Relaxed crystal structures

La4AsS3 (I4/mmm), relaxed in r2SCAN+rVV10:
{"group": "I4/mmm", "cell": {"a": 5.951, "c": 11.882}, "sites": [["La", "4c", 0, 0.5, 0], ["La", "4e", 0, 0, 0.2518], ["As", "2a", 0, 0, 0], ["S", "2b", 0, 0, 0.5], ["S", "4d", 0, 0.5, 0.25]]}

Tb4InSe3 (I4/mmm), relaxed in r2SCAN+rVV10:
{"group": "I4/mmm", "cell": {"a": 5.864, "c": 11.74}, "sites": [["Tb", "4c", 0, 0.5, 0], ["Tb", "4e", 0, 0, 0.2536], ["In", "2a", 0, 0, 0], ["Se", "2b", 0, 0, 0.5], ["Se", "4d", 0, 0.5, 0.25]]}

Ce4AsS3 (I4/mmm), relaxed in r2SCAN+rVV10:
{"group": "I4/mmm", "cell": {"a": 5.857, "c": 11.715}, "sites": [["Ce", "4c", 0, 0.5, 0], ["Ce", "4e", 0, 0, 0.2523], ["As", "2a", 0, 0, 0], ["S", "2b", 0, 0, 0.5], ["S", "4d", 0, 0.5, 0.25]]}

Nd4AsS3 (I4/mmm), relaxed in r2SCAN+rVV10:
{"group": "I4/mmm", "cell": {"a": 5.809, "c": 11.615}, "sites": [["Nd", "4c", 0, 0.5, 0], ["Nd", "4e", 0, 0, 0.2503], ["As", "2a", 0, 0, 0], ["S", "2b", 0, 0, 0.5], ["S", "4d", 0, 0.5, 0.25]]}

Ce4AsS3 (I4/mmm), relaxed in PBEsol:
{"group": "I4/mmm", "cell": {"a": 5.678, "c": 11.348}, "sites": [["Ce", "4c", 0, 0.5, 0], ["Ce", "4e", 0, 0, 0.2541], ["As", "2a", 0, 0, 0], ["S", "2b", 0, 0, 0.5], ["S", "4d", 0, 0.5, 0.25]]}

Tm4GaS3 (I4/mmm), relaxed in r2SCAN+rVV10:
{"group": "I4/mmm", "cell": {"a": 5.493, "c": 11.02}, "sites": [["Tm", "4c", 0, 0.5, 0], ["Tm", "4e", 0, 0, 0.2509], ["Ga", "2a", 0, 0, 0], ["S", "2b", 0, 0, 0.5], ["S", "4d", 0, 0.5, 0.25]]}

Th4SiS3 (I4/mmm), relaxed in r2SCAN+rVV10:
{"group": "I4/mmm", "cell": {"a": 5.79, "c": 11.608}, "sites": [["Th", "4c", 0, 0.5, 0], ["Th", "4e", 0, 0, 0.2501], ["Si", "2a", 0, 0, 0], ["S", "2b", 0, 0, 0.5], ["S", "4d", 0, 0.5, 0.25]]}
